Relaxed structures: Cmcm Pd3Te2(010) on P213 RuSi(110)

3 cells of Pd3Te2(010) on 3 of RuSi(110), with [001] along [1-11]; the film is strained by +2.2% and −0.9% in the plane and −0.6% along its normal. The learned potential PET-MAD placed the film on the substrate, for up to three pairs of terminations. DFT then relaxed up to 6 Å on each side of the interface, with the rest of the substrate held and the rest of the film rigid, and the same atoms of each slab alone.

The interface (36 Pd, 84 Ru, 84 Si and 24 Te atoms), relaxed in r2SCAN+rVV10:
228
Lattice="4.7012 6.6485 0 -9.4023 6.6485 0 0 0 48" pbc="T T F"
Si -1.858 3.233 6.717
Si -6.56 9.882 6.717
Si -1.858 9.882 6.717
Ru 0.525 2.634 7.24
Ru -4.176 9.282 7.24
Ru 0.525 9.282 7.24
Si -7.508 7.293 7.389
Si -2.806 7.293 7.389
Si 1.895 7.293 7.389
Ru -5.184 6.753 7.987
Ru -0.482 6.753 7.987
Ru 4.219 6.753 7.987
Ru -2.796 4.997 8.112
Ru 1.905 4.997 8.112
Ru -2.796 11.646 8.112
Si -5.087 4.452 8.654
Si -0.386 4.452 8.654
Si -5.087 11.101 8.654
Ru -1.781 2.418 8.927
Ru -6.482 9.067 8.927
Ru -1.781 9.067 8.927
Si 0.439 1.733 9.454
Si -4.262 8.382 9.454
Si 0.439 8.382 9.454
Si -6.613 6.608 9.903
Si -1.912 6.608 9.903
Si 2.789 6.608 9.903
Si -2.746 3.952 10.495
Si 1.956 3.952 10.495
Ru -4.156 5.855 10.499
Ru 0.545 5.855 10.499
Si -2.746 10.601 10.495
Ru -4.156 12.504 10.499
Ru -0.555 3.335 11.311
Ru -5.256 9.983 11.311
Ru -0.555 9.983 11.311
Ru -7.604 8.311 11.386
Ru -2.903 8.311 11.386
Ru 1.798 8.311 11.386
Si -0.413 1.078 12.158
Ru -6.487 5.785 12.158
Ru -1.786 5.785 12.158
Ru 2.915 5.785 12.158
Si -5.114 7.727 12.158
Si -0.413 7.727 12.158
Si -4.288 4.986 12.742
Si 0.413 4.986 12.742
Si -4.288 11.635 12.742
Si -1.938 3.324 13.236
Si -6.639 9.973 13.236
Si -1.938 9.973 13.236
Ru 0.565 2.526 13.82
Si -7.465 7.232 13.82
Si -2.763 7.232 13.82
Si 1.938 7.232 13.82
Ru -4.136 9.174 13.82
Ru 0.565 9.174 13.82
Ru -5.266 6.649 14.618
Ru -0.565 6.649 14.618
Ru 4.136 6.649 14.618
Ru -2.915 4.986 14.683
Ru 1.786 4.986 14.683
Ru -2.915 11.635 14.683
Ru -1.786 2.461 15.482
Si -5.114 4.403 15.482
Si -0.413 4.403 15.482
Ru -6.487 9.109 15.482
Ru -1.786 9.109 15.482
Si -5.114 11.051 15.482
Si 0.413 1.662 16.066
Si -4.288 8.311 16.066
Si 0.413 8.311 16.066
Si -6.639 6.649 16.56
Si -1.938 6.649 16.56
Si 2.763 6.649 16.56
Si -2.763 3.908 17.144
Si 1.938 3.908 17.144
Ru -4.136 5.85 17.144
Ru 0.565 5.85 17.144
Si -2.763 10.556 17.144
Ru -4.136 12.498 17.144
Ru -0.565 3.324 17.943
Ru -5.266 9.973 17.943
Ru -0.565 9.973 17.943
Ru -7.616 8.311 18.008
Ru -2.915 8.311 18.008
Ru 1.786 8.311 18.008
Si -0.413 1.078 18.806
Ru -6.487 5.785 18.806
Ru -1.786 5.785 18.806
Ru 2.915 5.785 18.806
Si -5.114 7.727 18.806
Si -0.413 7.727 18.806
Si -4.288 4.986 19.39
Si 0.413 4.986 19.39
Si -4.288 11.635 19.39
Si -1.938 3.324 19.884
Si -6.639 9.973 19.884
Si -1.938 9.973 19.884
Ru 0.565 2.526 20.468
Si -7.465 7.232 20.468
Si -2.763 7.232 20.468
Si 1.938 7.232 20.468
Ru -4.136 9.174 20.468
Ru 0.565 9.174 20.468
Ru -2.915 4.986 21.332
Ru 1.786 4.986 21.332
Ru -5.266 6.649 21.267
Ru -0.565 6.649 21.267
Ru 4.136 6.649 21.267
Ru -2.915 11.635 21.332
Ru -1.786 2.461 22.13
Si -5.114 4.403 22.13
Si -0.413 4.403 22.13
Ru -6.487 9.109 22.13
Ru -1.786 9.109 22.13
Si -5.114 11.051 22.13
Si 0.413 1.662 22.714
Si -4.288 8.311 22.714
Si 0.413 8.311 22.714
Si -6.639 6.649 23.209
Si -1.938 6.649 23.209
Si 2.763 6.649 23.209
Si -2.763 3.908 23.793
Si 1.938 3.908 23.793
Ru -4.136 5.85 23.793
Ru 0.565 5.85 23.793
Si -2.763 10.556 23.793
Ru -4.136 12.498 23.793
Ru -0.547 3.32 24.595
Ru -7.601 8.31 24.638
Ru 1.794 8.303 24.647
Ru -5.256 9.972 24.567
Ru -0.562 9.973 24.579
Ru -2.911 8.3 24.651
Ru -6.497 5.771 25.42
Ru 2.91 5.766 25.419
Si -0.358 1.063 25.472
Ru -1.813 5.765 25.457
Si -5.111 7.693 25.461
Si -0.41 7.692 25.456
Si -4.263 11.677 26.016
Si -4.282 5.024 26.062
Si 0.44 5.02 26.076
Si -1.993 3.32 26.45
Si -1.947 9.884 26.484
Si -6.55 9.977 26.553
Ru 0.688 2.603 27.089
Si 1.964 7.203 27.068
Ru -4.19 9.189 27.073
Ru 0.526 9.16 27.089
Si -7.444 7.192 27.2
Si -2.78 7.182 27.245
Ru 4.26 6.73 27.78
Ru -0.519 6.588 27.878
Ru -5.222 6.671 27.851
Ru -2.882 11.518 27.901
Ru -2.876 4.898 28.004
Ru 1.898 4.967 28.036
Si -5.182 4.403 28.511
Ru -1.81 2.421 28.613
Si -5.119 11.125 28.562
Si -0.423 4.373 28.685
Ru -1.9 9.016 28.706
Ru -6.45 9.094 28.962
Si 0.867 7.886 29.199
Si 0.474 1.686 29.264
Si -4.078 8.103 29.298
Pd 3.011 6.821 30.208
Pd -4.075 3.327 30.338
Pd -6.38 5.185 30.375
Pd -3.992 10.202 30.438
Te 1.825 4.215 30.661
Pd -0.882 7.464 30.719
Pd -0.455 3.024 30.959
Te -2.544 5.336 31.222
Te -6.226 7.644 31.268
Pd -3.639 7.754 31.709
Te -4.582 12.45 31.849
Te -1.743 9.728 31.939
Te 1.377 7.527 32.096
Pd -5.928 10.067 32.623
Pd -4.826 5.351 32.742
Pd -0.278 5.373 32.672
Pd -8.258 8.154 32.81
Pd -2.321 3.234 32.881
Pd -4.935 12.288 34.448
Pd -1.749 10.123 34.514
Pd 1.431 7.859 34.625
Te 1.724 5.002 34.686
Te -0.568 1.827 34.798
Te -6.817 6.284 34.791
Te -1.337 7.224 34.824
Te -4.465 9.539 34.825
Te -3.786 4.109 34.93
Pd -1.011 4.521 35.241
Pd -4.1 6.824 35.16
Pd -7.198 9.016 35.249
Pd -2.474 2.435 36.895
Pd -5.608 4.651 36.895
Pd 0.498 6.661 36.895
Pd -8.742 6.868 36.895
Pd -2.637 8.877 36.895
Pd -5.771 11.093 36.895
Te -0.99 4.547 37.89
Te -4.124 6.763 37.89
Te -7.258 8.979 37.89
Te 2.93 6.762 38.06
Te -0.204 8.978 38.06
Te -3.338 11.194 38.06
Pd -0.32 2.171 39.09
Pd -3.454 4.387 39.09
Pd 1.472 4.705 39.089
Pd -6.588 6.603 39.09
Pd -1.662 6.922 39.089
Pd -4.797 9.138 39.089
Pd 2.938 6.756 40.663
Pd -0.196 8.972 40.663
Pd -3.33 11.188 40.663
Te -2.136 2.912 41.177
Te -5.27 5.128 41.177
Te 0.174 6.179 41.173
Te -8.404 7.344 41.177
Te -2.96 8.395 41.173
Te -6.094 10.611 41.173
Pd 0.586 3.433 41.338
Pd -2.548 5.649 41.338
Pd -5.683 7.865 41.338

The strained slab of Cmcm Pd3Te2(010) alone (36 Pd and 24 Te atoms), relaxed in r2SCAN+rVV10:
60
Lattice="4.7012 6.6485 0 -9.4023 6.6485 0 0 0 24" pbc="T T F"
Pd -0.867 1.35 6.794
Pd -4.001 3.564 6.794
Pd 2.142 5.602 6.792
Pd -7.134 5.781 6.793
Pd -0.994 7.819 6.792
Pd -4.127 10.035 6.792
Te 0.636 3.476 7.284
Te -2.498 5.692 7.284
Te -5.632 7.909 7.284
Te 1.42 7.907 7.645
Te -1.714 10.124 7.646
Te -4.847 12.341 7.646
Pd -1.756 3.415 8.645
Pd -4.891 5.63 8.645
Pd -0.104 5.755 8.644
Pd -8.026 7.845 8.645
Pd -3.239 7.97 8.645
Pd -6.374 10.185 8.644
Pd 1.42 7.906 10.28
Pd -1.714 10.123 10.281
Pd -4.848 12.339 10.28
Te -0.521 1.835 10.656
Te -3.654 4.051 10.656
Te 1.794 5.114 10.656
Te -6.789 6.267 10.657
Te -1.34 7.331 10.657
Te -4.475 9.547 10.656
Pd -0.93 4.583 11.126
Pd -4.064 6.799 11.126
Pd -7.199 9.015 11.126
Pd -2.42 2.471 12.758
Pd -5.554 4.687 12.758
Pd 0.552 6.696 12.757
Pd -8.688 6.903 12.758
Pd -2.583 8.912 12.757
Pd -5.717 11.129 12.757
Te -0.936 4.583 13.752
Te -4.07 6.799 13.752
Te -7.204 9.015 13.752
Te 2.984 6.798 13.923
Te -0.15 9.014 13.923
Te -3.284 11.23 13.923
Pd -0.266 2.206 14.953
Pd -3.4 4.423 14.953
Pd 1.526 4.741 14.952
Pd -6.534 6.639 14.953
Pd -1.608 6.957 14.952
Pd -4.743 9.173 14.952
Pd 2.992 6.792 16.526
Pd -0.142 9.008 16.526
Pd -3.276 11.224 16.526
Te -2.082 2.947 17.04
Te -5.216 5.164 17.04
Te 0.228 6.214 17.036
Te -8.35 7.38 17.04
Te -2.906 8.431 17.036
Te -6.04 10.647 17.036
Pd 0.64 3.469 17.2
Pd -2.494 5.685 17.2
Pd -5.629 7.901 17.2

The interface (36 Pd, 84 Ru, 84 Si and 24 Te atoms), relaxed in r2SCAN+rVV10:
228
Lattice="4.7012 6.6485 0 -9.4023 6.6485 0 0 0 50.4" pbc="T T F"
Si -1.858 3.233 7.244
Si -6.56 9.882 7.244
Si -1.858 9.882 7.244
Ru 0.525 2.634 7.766
Ru -4.176 9.282 7.766
Ru 0.525 9.282 7.766
Si -7.508 7.293 7.915
Si -2.806 7.293 7.915
Si 1.895 7.293 7.915
Ru -5.184 6.753 8.513
Ru -0.482 6.753 8.513
Ru 4.219 6.753 8.513
Ru -2.796 4.997 8.638
Ru 1.905 4.997 8.638
Ru -2.796 11.646 8.638
Si -5.087 4.452 9.18
Si -0.386 4.452 9.18
Si -5.087 11.101 9.18
Ru -1.781 2.418 9.454
Ru -6.482 9.067 9.454
Ru -1.781 9.067 9.454
Si 0.439 1.733 9.981
Si -4.262 8.382 9.981
Si 0.439 8.382 9.981
Si -6.613 6.608 10.43
Si -1.912 6.608 10.43
Si 2.789 6.608 10.43
Si -2.746 3.952 11.022
Si 1.956 3.952 11.022
Ru -4.156 5.855 11.025
Ru 0.545 5.855 11.025
Si -2.746 10.601 11.022
Ru -4.156 12.504 11.025
Ru -0.555 3.335 11.837
Ru -5.256 9.983 11.837
Ru -0.555 9.983 11.837
Ru -7.604 8.311 11.912
Ru -2.903 8.311 11.912
Ru 1.798 8.311 11.912
Si -0.413 1.078 12.684
Ru -6.487 5.785 12.684
Ru -1.786 5.785 12.684
Ru 2.915 5.785 12.684
Si -5.114 7.727 12.684
Si -0.413 7.727 12.684
Si -4.288 4.986 13.268
Si 0.413 4.986 13.268
Si -4.288 11.635 13.268
Si -1.938 3.324 13.763
Si -6.639 9.973 13.763
Si -1.938 9.973 13.763
Ru 0.565 2.526 14.346
Si -7.465 7.232 14.346
Si -2.763 7.232 14.346
Si 1.938 7.232 14.346
Ru -4.136 9.174 14.346
Ru 0.565 9.174 14.346
Ru -5.266 6.649 15.145
Ru -0.565 6.649 15.145
Ru 4.136 6.649 15.145
Ru -2.915 4.986 15.21
Ru 1.786 4.986 15.21
Ru -2.915 11.635 15.21
Ru -1.786 2.461 16.009
Si -5.114 4.403 16.009
Si -0.413 4.403 16.009
Ru -6.487 9.109 16.009
Ru -1.786 9.109 16.009
Si -5.114 11.051 16.009
Si 0.413 1.662 16.592
Si -4.288 8.311 16.592
Si 0.413 8.311 16.592
Si -6.639 6.649 17.087
Si -1.938 6.649 17.087
Si 2.763 6.649 17.087
Si -2.763 3.908 17.671
Si 1.938 3.908 17.671
Ru -4.136 5.85 17.671
Ru 0.565 5.85 17.671
Si -2.763 10.556 17.671
Ru -4.136 12.498 17.671
Ru -0.565 3.324 18.469
Ru -7.616 8.311 18.534
Ru -2.915 8.311 18.534
Ru 1.786 8.311 18.534
Ru -5.266 9.973 18.469
Ru -0.565 9.973 18.469
Si -0.413 1.078 19.333
Ru -6.487 5.785 19.333
Ru -1.786 5.785 19.333
Ru 2.915 5.785 19.333
Si -5.114 7.727 19.333
Si -0.413 7.727 19.333
Si -4.288 4.986 19.916
Si 0.413 4.986 19.916
Si -4.288 11.635 19.916
Si -1.938 3.324 20.411
Si -6.639 9.973 20.411
Si -1.938 9.973 20.411
Ru 0.565 2.526 20.995
Si -7.465 7.232 20.995
Si -2.763 7.232 20.995
Si 1.938 7.232 20.995
Ru -4.136 9.174 20.995
Ru 0.565 9.174 20.995
Ru -5.266 6.649 21.794
Ru -0.565 6.649 21.794
Ru 4.136 6.649 21.794
Ru -2.915 4.986 21.858
Ru 1.786 4.986 21.858
Ru -2.915 11.635 21.858
Ru -1.786 2.461 22.657
Si -5.114 4.403 22.657
Si -0.413 4.403 22.657
Ru -6.487 9.109 22.657
Ru -1.786 9.109 22.657
Si -5.114 11.051 22.657
Si 0.413 1.662 23.241
Si -4.288 8.311 23.241
Si 0.413 8.311 23.241
Si -6.639 6.649 23.735
Si -1.938 6.649 23.735
Si 2.763 6.649 23.735
Si -2.763 3.908 24.319
Si 1.938 3.908 24.319
Ru -4.136 5.85 24.319
Ru 0.565 5.85 24.319
Si -2.763 10.556 24.319
Ru -4.136 12.498 24.319
Ru -0.546 3.325 25.114
Ru -5.277 9.982 25.109
Ru -0.552 9.959 25.108
Ru -7.609 8.299 25.177
Ru -2.915 8.307 25.17
Ru 1.805 8.308 25.17
Ru -1.803 5.771 25.925
Si -0.411 1.068 25.991
Ru -6.504 5.766 25.956
Ru 2.919 5.797 26.002
Si -5.117 7.698 25.95
Si -0.375 7.688 25.995
Si -4.281 4.994 26.556
Si 0.435 5.02 26.582
Si -4.305 11.65 26.598
Si -1.91 3.317 27.039
Si -1.979 9.976 26.978
Si -6.597 9.874 27.086
Ru 0.578 2.497 27.632
Ru -4.177 9.161 27.595
Ru 0.611 9.171 27.62
Si -7.487 7.189 27.685
Si -2.747 7.211 27.67
Si 1.947 7.196 27.734
Ru -0.483 6.619 28.318
Ru -5.224 6.64 28.399
Ru 1.886 4.889 28.505
Ru -2.879 4.964 28.455
Ru 4.136 6.635 28.539
Ru -2.903 11.599 28.496
Si -5.153 4.316 29.124
Ru -1.835 9.068 29.13
Si -0.327 4.437 29.218
Ru -1.76 2.529 29.296
Si -5.05 10.85 29.326
Ru -6.517 8.935 29.357
Si 0.413 1.744 29.906
Si 0.234 8.211 29.855
Si -4.024 8.275 29.857
Pd -2.148 6.837 30.635
Te -6.345 6.532 30.729
Te 2.511 5.941 30.826
Te -2.925 4.332 30.987
Pd -4.192 12.389 31.03
Pd -0.375 3.626 31.479
Pd -0.692 10.001 31.509
Pd 1.741 8.304 31.617
Pd -4.972 9.601 31.565
Pd -7.907 8.286 31.978
Pd 0.045 6.266 32.613
Te -2.91 10.719 33.003
Pd -2.251 8.09 33.138
Te 1.424 3.928 33.511
Te 4.118 6.938 33.642
Te -5.042 7.775 33.746
Te 0.312 8.816 33.832
Te -2.107 5.475 33.911
Pd -5.052 4.936 34.017
Pd -1.171 2.82 34.059
Pd -7.41 6.558 34.168
Pd 0.068 5.122 35.553
Pd -6.244 9.445 35.619
Pd -3.132 7.256 35.744
Pd 1.771 7.451 35.678
Pd -1.494 9.61 35.685
Pd -4.595 11.811 35.707
Te -1.504 2.885 36.654
Te -4.638 5.101 36.654
Te -7.772 7.317 36.654
Te 2.415 5.1 36.902
Te -0.719 7.316 36.902
Te -3.853 9.532 36.902
Pd 3.902 7.205 37.849
Pd 0.768 9.421 37.849
Pd -2.366 11.637 37.849
Pd 0.925 2.995 37.854
Pd -2.209 5.211 37.854
Pd -5.343 7.428 37.854
Pd 2.409 5.105 39.459
Pd -0.725 7.322 39.459
Pd -3.859 9.538 39.459
Te -0.391 4.464 40.099
Te -3.525 6.68 40.099
Te 2.077 7.953 40.093
Te -6.659 8.896 40.099
Te -1.057 10.169 40.093
Te -4.191 12.386 40.093
Pd 0.058 1.775 40.323
Pd -3.077 3.991 40.323
Pd -6.211 6.207 40.323
Pd 1.616 3.974 41.845
Pd -1.518 6.19 41.845
Pd 3.217 6.242 41.846
Pd -4.652 8.406 41.845
Pd 0.083 8.458 41.846
Pd -3.051 10.674 41.846
Te 0.848 6.212 43.205
Te -2.286 8.428 43.205
Te -5.42 10.645 43.205

The strained slab of Cmcm Pd3Te2(010) alone (36 Pd and 24 Te atoms), relaxed in r2SCAN+rVV10:
60
Lattice="4.7012 6.6485 0 -9.4023 6.6485 0 0 0 25.92" pbc="T T F"
Te 0.092 1.753 6.57
Te -3.042 3.97 6.57
Te -6.176 6.185 6.57
Pd -2.289 1.711 7.872
Pd -5.423 3.926 7.871
Pd -0.661 4.014 7.872
Pd -8.557 6.143 7.871
Pd -3.796 6.23 7.871
Pd -6.929 8.446 7.871
Pd 0.875 6.183 9.38
Pd -2.26 8.401 9.38
Pd -5.393 10.616 9.38
Te 1.33 3.503 9.648
Te -1.805 5.72 9.647
Te 3.554 6.649 9.647
Te -4.939 7.936 9.648
Te 0.42 8.866 9.647
Te -2.714 11.082 9.648
Pd -1.478 2.863 10.272
Pd -4.608 5.077 10.271
Pd -7.748 7.297 10.271
Pd 0.01 4.983 11.924
Pd -3.124 7.199 11.924
Pd 1.718 7.398 11.922
Pd -6.258 9.415 11.925
Pd -1.416 9.614 11.923
Pd -4.55 11.83 11.923
Te -1.488 2.868 12.836
Te -4.622 5.084 12.836
Te -7.756 7.3 12.836
Te 2.431 5.083 13.084
Te -0.704 7.299 13.084
Te -3.838 9.515 13.084
Pd 0.941 2.978 14.035
Pd -2.193 5.194 14.035
Pd 3.918 7.187 14.031
Pd -5.327 7.41 14.035
Pd 0.784 9.403 14.031
Pd -2.35 11.62 14.031
Pd 2.425 5.088 15.64
Pd -0.709 7.304 15.64
Pd -3.843 9.521 15.64
Te -0.375 4.447 16.28
Te -3.509 6.663 16.28
Te 2.093 7.936 16.274
Te -6.644 8.879 16.28
Te -1.041 10.152 16.274
Te -4.176 12.368 16.274
Pd 0.073 1.758 16.504
Pd -3.061 3.974 16.504
Pd -6.195 6.19 16.504
Pd 1.631 3.957 18.027
Pd -1.503 6.173 18.027
Pd 3.233 6.225 18.028
Pd -4.637 8.389 18.027
Pd 0.099 8.441 18.028
Pd -3.035 10.657 18.028
Te 0.864 6.195 19.386
Te -2.27 8.411 19.386
Te -5.404 10.627 19.386

The interface (36 Pd, 84 Ru, 84 Si and 24 Te atoms), relaxed in r2SCAN+rVV10:
228
Lattice="4.7012 6.6485 0 -9.4023 6.6485 0 0 0 48" pbc="T T F"
Si -1.858 3.233 6.757
Si -6.56 9.882 6.757
Si -1.858 9.882 6.757
Ru 0.525 2.634 7.28
Ru -4.176 9.282 7.28
Ru 0.525 9.282 7.28
Si -7.508 7.293 7.429
Si -2.806 7.293 7.429
Si 1.895 7.293 7.429
Ru -5.184 6.753 8.027
Ru -0.482 6.753 8.027
Ru 4.219 6.753 8.027
Ru -2.796 4.997 8.152
Ru 1.905 4.997 8.152
Ru -2.796 11.646 8.152
Si -5.087 4.452 8.694
Si -0.386 4.452 8.694
Si -5.087 11.101 8.694
Ru -1.781 2.418 8.967
Ru -6.482 9.067 8.967
Ru -1.781 9.067 8.967
Si 0.439 1.733 9.494
Si -4.262 8.382 9.494
Si 0.439 8.382 9.494
Si -6.613 6.608 9.943
Si -1.912 6.608 9.943
Si 2.789 6.608 9.943
Si -2.746 3.952 10.535
Si 1.956 3.952 10.535
Ru -4.156 5.855 10.539
Ru 0.545 5.855 10.539
Si -2.746 10.601 10.535
Ru -4.156 12.504 10.539
Ru -0.555 3.335 11.351
Ru -7.604 8.311 11.425
Ru -2.903 8.311 11.425
Ru 1.798 8.311 11.425
Ru -5.256 9.983 11.351
Ru -0.555 9.983 11.351
Si -0.413 1.078 12.198
Ru -6.487 5.785 12.198
Ru -1.786 5.785 12.198
Ru 2.915 5.785 12.198
Si -5.114 7.727 12.198
Si -0.413 7.727 12.198
Si -4.288 4.986 12.781
Si 0.413 4.986 12.781
Si -4.288 11.635 12.781
Si -1.938 3.324 13.276
Si -6.639 9.973 13.276
Si -1.938 9.973 13.276
Ru 0.565 2.526 13.86
Si -7.465 7.232 13.86
Si -2.763 7.232 13.86
Si 1.938 7.232 13.86
Ru -4.136 9.174 13.86
Ru 0.565 9.174 13.86
Ru -2.915 4.986 14.723
Ru 1.786 4.986 14.723
Ru -5.266 6.649 14.658
Ru -0.565 6.649 14.658
Ru 4.136 6.649 14.658
Ru -2.915 11.635 14.723
Ru -1.786 2.461 15.522
Si -5.114 4.403 15.522
Si -0.413 4.403 15.522
Ru -6.487 9.109 15.522
Ru -1.786 9.109 15.522
Si -5.114 11.051 15.522
Si 0.413 1.662 16.106
Si -4.288 8.311 16.106
Si 0.413 8.311 16.106
Si -6.639 6.649 16.6
Si -1.938 6.649 16.6
Si 2.763 6.649 16.6
Si -2.763 3.908 17.184
Si 1.938 3.908 17.184
Ru -4.136 5.85 17.184
Ru 0.565 5.85 17.184
Si -2.763 10.556 17.184
Ru -4.136 12.498 17.184
Ru -0.565 3.324 17.983
Ru -7.616 8.311 18.047
Ru -2.915 8.311 18.047
Ru 1.786 8.311 18.047
Ru -5.266 9.973 17.983
Ru -0.565 9.973 17.983
Si -0.413 1.078 18.846
Ru -6.487 5.785 18.846
Ru -1.786 5.785 18.846
Ru 2.915 5.785 18.846
Si -5.114 7.727 18.846
Si -0.413 7.727 18.846
Si -4.288 4.986 19.43
Si 0.413 4.986 19.43
Si -4.288 11.635 19.43
Si -1.938 3.324 19.924
Si -6.639 9.973 19.924
Si -1.938 9.973 19.924
Ru 0.565 2.526 20.508
Si -7.465 7.232 20.508
Si -2.763 7.232 20.508
Si 1.938 7.232 20.508
Ru -4.136 9.174 20.508
Ru 0.565 9.174 20.508
Ru -5.266 6.649 21.307
Ru -0.565 6.649 21.307
Ru 4.136 6.649 21.307
Ru -2.915 4.986 21.372
Ru 1.786 4.986 21.372
Ru -2.915 11.635 21.372
Ru -1.786 2.461 22.17
Si -5.114 4.403 22.17
Si -0.413 4.403 22.17
Ru -6.487 9.109 22.17
Ru -1.786 9.109 22.17
Si -5.114 11.051 22.17
Si 0.413 1.662 22.754
Si -4.288 8.311 22.754
Si 0.413 8.311 22.754
Si -6.639 6.649 23.249
Si -1.938 6.649 23.249
Si 2.763 6.649 23.249
Si -2.763 3.908 23.832
Si 1.938 3.908 23.832
Ru -4.136 5.85 23.832
Ru 0.565 5.85 23.832
Si -2.763 10.556 23.832
Ru -4.136 12.498 23.832
Ru -0.573 3.324 24.615
Ru -5.249 9.971 24.612
Ru -0.565 9.986 24.611
Ru -7.604 8.307 24.677
Ru -2.907 8.302 24.688
Ru 1.78 8.305 24.692
Ru 2.908 5.779 25.445
Si -0.388 1.05 25.488
Ru -6.498 5.783 25.499
Ru -1.797 5.789 25.531
Si -5.092 7.702 25.519
Si -0.431 7.713 25.49
Si -4.276 5.037 26.083
Si 0.417 5.015 26.062
Si -4.264 11.688 26.084
Si -1.985 3.293 26.519
Si -6.611 9.957 26.538
Si -1.934 9.939 26.551
Ru 0.597 2.572 27.075
Si 1.918 7.213 27.15
Ru -4.115 9.228 27.096
Ru 0.483 9.188 27.112
Si -7.468 7.208 27.234
Si -2.751 7.187 27.329
Ru 4.18 6.682 27.849
Ru -5.245 6.689 27.95
Ru -2.939 4.904 28.025
Ru 1.799 4.983 27.967
Ru -0.511 6.649 28.026
Ru -2.89 11.601 28.073
Si -5.279 4.333 28.483
Si -0.512 4.306 28.534
Si -5.22 11.097 28.558
Ru -1.883 2.299 28.734
Ru -6.526 9.127 28.858
Ru -1.888 8.983 28.963
Si 0.527 1.804 29.267
Si -4.204 8.48 29.279
Si 0.504 8.491 29.384
Te 1.235 6.006 30.33
Te -3.964 5.215 30.575
Pd -1.247 5.197 30.621
Te -7.722 5.835 30.622
Pd 4.045 6.952 30.638
Pd -5.506 7.314 30.802
Pd 0.928 3.281 31.038
Te -1.643 2.638 31.42
Te -2.084 7.719 31.415
Pd -0.315 9.586 31.356
Te -5.848 9.992 31.444
Pd -3.076 10.136 31.619
Pd 0.118 1.507 33.177
Pd -6.255 5.838 33.164
Pd -3.096 3.843 33.296
Pd -4.529 8.333 33.258
Pd -1.302 6.107 33.438
Pd 1.842 3.939 33.563
Te 3.316 6.111 34.04
Te 0.186 8.303 34.099
Te -2.978 10.475 34.252
Te -6.909 8.158 34.416
Te -0.597 3.819 34.497
Te -3.818 6.076 34.454
Pd -2.101 1.7 35.41
Pd -5.241 3.912 35.408
Pd 0.919 5.946 35.41
Pd -8.457 6.175 35.375
Pd -2.213 8.165 35.416
Pd -5.401 10.397 35.444
Pd -0.602 3.83 37.06
Pd -3.736 6.047 37.06
Pd -6.87 8.263 37.06
Te -0.194 1.076 37.501
Te -3.328 3.292 37.501
Te 2.129 4.367 37.502
Te -6.462 5.508 37.501
Te -1.005 6.583 37.502
Te -4.139 8.799 37.502
Pd 1.748 7.154 37.883
Pd -1.386 9.371 37.883
Pd -4.52 11.587 37.883
Pd -1.431 2.66 39.513
Pd -4.565 4.876 39.513
Pd 0.214 4.993 39.519
Pd -7.7 7.092 39.513
Pd -2.92 7.209 39.519
Pd -6.054 9.425 39.519
Te 1.747 7.151 40.528
Te -1.387 9.368 40.528
Te -4.521 11.584 40.528
Te 0.961 2.726 40.931
Te -2.173 4.942 40.931
Te -5.307 7.159 40.931
Pd -0.53 0.604 41.37
Pd -3.664 2.82 41.37
Pd 2.462 4.838 41.377
Pd -6.798 5.036 41.37
Pd -0.673 7.054 41.377
Pd -3.807 9.271 41.377

The strained slab of Cmcm Pd3Te2(010) alone (36 Pd and 24 Te atoms), relaxed in r2SCAN+rVV10:
60
Lattice="4.7012 6.6485 0 -9.4023 6.6485 0 0 0 24" pbc="T T F"
Pd -2.024 4.941 7.003
Te -5.891 9.882 7.035
Pd 0.833 2.899 7.063
Te -4.697 4.676 7.051
Te -7.969 6.868 7.115
Te -2.62 7.591 7.146
Pd -5.296 7.274 7.238
Te -1.715 2.25 7.327
Te 0.604 5.521 7.349
Pd 3.209 6.22 7.849
Pd -3.955 11.206 8.234
Pd -1.536 9.665 8.417
Pd 0.148 1.477 9.327
Pd -3.086 3.761 9.257
Pd 1.931 4.046 9.335
Pd -6.29 5.819 9.348
Pd -1.288 6.23 9.3
Pd -4.136 8.581 9.37
Te 0.179 8.315 10.097
Te 3.271 6.157 10.432
Te -0.594 3.849 10.527
Te -3.769 6.114 10.521
Te -6.779 8.304 10.501
Te -2.909 10.553 10.592
Pd -2.241 1.857 11.532
Pd -5.071 3.873 11.535
Pd 0.78 6.043 11.525
Pd -2.092 8.087 11.539
Pd -8.395 6.3 11.556
Pd -5.414 10.463 11.552
Pd -0.601 3.879 13.178
Pd -3.735 6.095 13.178
Pd -6.869 8.311 13.178
Te -0.193 1.124 13.62
Te -3.327 3.34 13.62
Te 2.13 4.415 13.62
Te -6.461 5.557 13.62
Te -1.004 6.631 13.62
Te -4.138 8.847 13.62
Pd 1.75 7.203 14.001
Pd -1.384 9.419 14.001
Pd -4.518 11.635 14.001
Pd -1.43 2.708 15.632
Pd -4.564 4.925 15.632
Pd 0.216 5.041 15.637
Pd -7.698 7.141 15.632
Pd -2.918 7.257 15.637
Pd -6.053 9.473 15.637
Te 1.748 7.2 16.646
Te -1.386 9.416 16.646
Te -4.52 11.632 16.646
Te 0.962 2.775 17.05
Te -2.172 4.991 17.05
Te -5.306 7.207 17.05
Pd -0.529 0.652 17.488
Pd -3.663 2.868 17.488
Pd 2.463 4.887 17.495
Pd -6.797 5.085 17.488
Pd -0.671 7.103 17.495
Pd -3.805 9.319 17.495
